Relaxed surfaces of ZrSc4N5 (I4/m)

Miller indices refer to the conventional cell with roughly a = 7.1 Å, c = 4.5 Å. A slab's termination, or an adsorbate's site, needn't be the most stable one. Unless it was free, the lattice is the bulk crystal's, which may come from another functional.

A (001) slab (20 N, 16 Sc and 4 Zr atoms), relaxed in r2SCAN:
40
Lattice="7.1357 0 0 0 7.1357 0 0 0 21.7691" pbc="T T F"
N 5.013 0.707 7.517
N 0.707 2.123 7.517
N 6.429 5.013 7.517
N 2.123 6.429 7.517
Zr 0 0 7.591
Sc 2.861 1.422 7.569
Sc 5.714 2.861 7.569
N 3.568 3.568 7.555
Sc 1.422 4.275 7.569
Sc 4.275 5.714 7.569
N 0 0 9.712
N 2.859 1.434 9.739
N 5.702 2.859 9.739
N 1.434 4.277 9.739
N 4.277 5.702 9.739
Sc 4.977 0.712 9.764
Sc 0.712 2.159 9.764
Zr 3.568 3.568 9.759
Sc 6.424 4.977 9.764
Sc 2.159 6.424 9.764
Zr 0 0 12.011
N 5.002 0.709 12.03
Sc 2.856 1.409 12.005
N 0.709 2.134 12.03
Sc 5.727 2.856 12.005
Sc 1.409 4.28 12.005
N 6.427 5.002 12.03
Sc 4.28 5.727 12.005
N 2.134 6.427 12.03
N 3.568 3.568 12.057
N 0 0 14.215
Sc 4.989 0.707 14.2
Sc 0.707 2.146 14.2
Zr 3.568 3.568 14.178
Sc 6.429 4.989 14.2
Sc 2.146 6.429 14.2
N 2.861 1.445 14.252
N 5.69 2.861 14.252
N 1.445 4.275 14.252
N 4.275 5.69 14.252

A (001) slab with H added as an adsorbate (1 H, 20 N, 16 Sc and 4 Zr atoms), relaxed in r2SCAN with the first 20 atoms held:
41
Lattice="7.1357 0 0 0 7.1357 0 0 0 21.7691" pbc="T T F"
Zr 0 0 6.341
N 5.013 0.707 6.267
Sc 2.861 1.422 6.319
N 0.707 2.123 6.267
Sc 5.714 2.861 6.319
N 3.568 3.568 6.305
Sc 1.422 4.275 6.319
N 6.429 5.013 6.267
Sc 4.275 5.714 6.319
N 2.123 6.429 6.267
N 0 0 8.462
Sc 4.977 0.712 8.514
N 2.859 1.434 8.489
Sc 0.712 2.159 8.514
N 5.702 2.859 8.489
Zr 3.568 3.568 8.509
N 1.434 4.277 8.489
Sc 6.424 4.977 8.514
N 4.277 5.702 8.489
Sc 2.159 6.424 8.514
N 3.568 3.568 10.725
Zr 0 0 10.763
N 5.003 0.709 10.783
Sc 2.871 1.442 10.781
N 0.709 2.133 10.783
Sc 5.694 2.871 10.781
Sc 1.442 4.265 10.781
N 6.426 5.003 10.783
Sc 4.265 5.694 10.781
N 2.133 6.426 10.783
N 0 0 12.954
Sc 4.987 0.703 12.964
N 2.861 1.44 12.977
Sc 0.702 2.148 12.964
N 5.696 2.861 12.977
N 1.44 4.275 12.977
Sc 6.433 4.987 12.964
N 4.275 5.696 12.977
Sc 2.148 6.433 12.964
Zr 3.568 3.568 13.232
H 3.568 3.567 15.15

A (001) slab with H added as an adsorbate (1 H, 20 N, 16 Sc and 4 Zr atoms), relaxed in r2SCAN with the first 20 atoms held:
41
Lattice="7.1357 0 0 0 7.1357 0 0 0 21.7691" pbc="T T F"
Zr 0 0 6.341
N 5.013 0.707 6.267
Sc 2.861 1.422 6.319
N 0.707 2.123 6.267
Sc 5.714 2.861 6.319
N 3.568 3.568 6.305
Sc 1.422 4.275 6.319
N 6.429 5.013 6.267
Sc 4.275 5.714 6.319
N 2.123 6.429 6.267
N 0 0 8.462
Sc 4.977 0.712 8.514
N 2.859 1.434 8.489
Sc 0.712 2.159 8.514
N 5.702 2.859 8.489
Zr 3.568 3.568 8.509
N 1.434 4.277 8.489
Sc 6.424 4.977 8.514
N 4.277 5.702 8.489
Sc 2.159 6.424 8.514
Zr 0 0 10.715
Sc 2.848 1.409 10.734
Sc 5.727 2.848 10.734
Sc 1.409 4.287 10.734
Sc 4.287 5.727 10.734
N 5.002 0.709 10.78
N 0.709 2.134 10.78
N 3.568 3.568 10.797
N 6.427 5.002 10.78
N 2.134 6.427 10.78
Sc 4.93 0.735 12.915
Sc 0.735 2.206 12.915
Zr 3.568 3.568 12.904
Sc 6.401 4.93 12.915
Sc 2.206 6.401 12.915
N 2.858 1.443 13.002
N 5.692 2.858 13.002
N 1.443 4.278 13.002
N 4.278 5.692 13.002
N 0 0 13.097
H 0 0 14.125
